Relaxed crystal structures

Sn2Te5 (R-3m), relaxed in r2SCAN+rVV10:
{"group": "R-3m", "cell": {"a": 4.38, "c": 39.799}, "sites": [["Te", "6c", 0, 0, 0.1448], ["Sn", "6c", 0, 0, 0.2856], ["Te", "3a", 0, 0, 0], ["Te", "6c", 0, 0, 0.4251]]}

Ge2Te5 (R-3m), relaxed in r2SCAN+rVV10:
{"group": "R-3m", "cell": {"a": 4.212, "c": 38.66}, "sites": [["Te", "6c", 0, 0, 0.1426], ["Ge", "6c", 0, 0, 0.2885], ["Te", "3a", 0, 0, 0], ["Te", "6c", 0, 0, 0.4198]]}

Sn2Te5 (R-3m), relaxed in r2SCAN+rVV10:
{"group": "R-3m", "cell": {"a": 4.326, "c": 41.876}, "sites": [["Te", "3a", 0, 0, 0], ["Sn", "6c", 0, 0, 0.4268], ["Te", "6c", 0, 0, 0.2893], ["Te", "6c", 0, 0, 0.1316]]}

Tl2Pb2Te3 (R-3m), relaxed in r2SCAN+rVV10:
{"group": "R-3m", "cell": {"a": 4.648, "c": 38.611}, "sites": [["Tl", "6c", 0, 0, 0.1399], ["Pb", "6c", 0, 0, 0.2859], ["Te", "3a", 0, 0, 0], ["Te", "6c", 0, 0, 0.4284]]}

Tl2Pb2Te3 (R-3m), relaxed in r2SCAN+rVV10:
{"group": "R-3m", "cell": {"a": 4.58, "c": 40.744}, "sites": [["Tl", "6c", 0, 0, 0.1363], ["Pb", "6c", 0, 0, 0.3791], ["Te", "3a", 0, 0, 0], ["Te", "6c", 0, 0, 0.2415]]}

Tl2Pb2Te3 (R-3m), relaxed in r2SCAN:
{"group": "R-3m", "cell": {"a": 4.675, "c": 39.469}, "sites": [["Tl", "6c", 0, 0, 0.1382], ["Pb", "6c", 0, 0, 0.2866], ["Te", "3a", 0, 0, 0], ["Te", "6c", 0, 0, 0.4272]]}

Tl2Ge2Te3 (R-3m), relaxed in r2SCAN:
{"group": "R-3m", "cell": {"a": 4.226, "c": 43.673}, "sites": [["Ge", "6c", 0, 0, 0.1457], ["Tl", "6c", 0, 0, 0.288], ["Te", "3a", 0, 0, 0], ["Te", "6c", 0, 0, 0.4469]]}

Ba4Te3 (R-3m), relaxed in r2SCAN:
{"group": "R-3m", "cell": {"a": 4.954, "c": 48.935}, "sites": [["Ba", "6c", 0, 0, 0.1255], ["Ba", "6c", 0, 0, 0.2916], ["Te", "3a", 0, 0, 0], ["Te", "6c", 0, 0, 0.4174]]}

Sr2Eu2Te3 (R-3m), relaxed in r2SCAN+rVV10:
{"group": "R-3m", "cell": {"a": 4.618, "c": 43.635}, "sites": [["Eu", "6c", 0, 0, 0.1317], ["Sr", "6c", 0, 0, 0.2887], ["Te", "3a", 0, 0, 0], ["Te", "6c", 0, 0, 0.4232]]}

Ra4Te3 (R-3m), relaxed in r2SCAN:
{"group": "R-3m", "cell": {"a": 5.081, "c": 50.761}, "sites": [["Ra", "6c", 0, 0, 0.1254], ["Ra", "6c", 0, 0, 0.2919], ["Te", "3a", 0, 0, 0], ["Te", "6c", 0, 0, 0.4171]]}
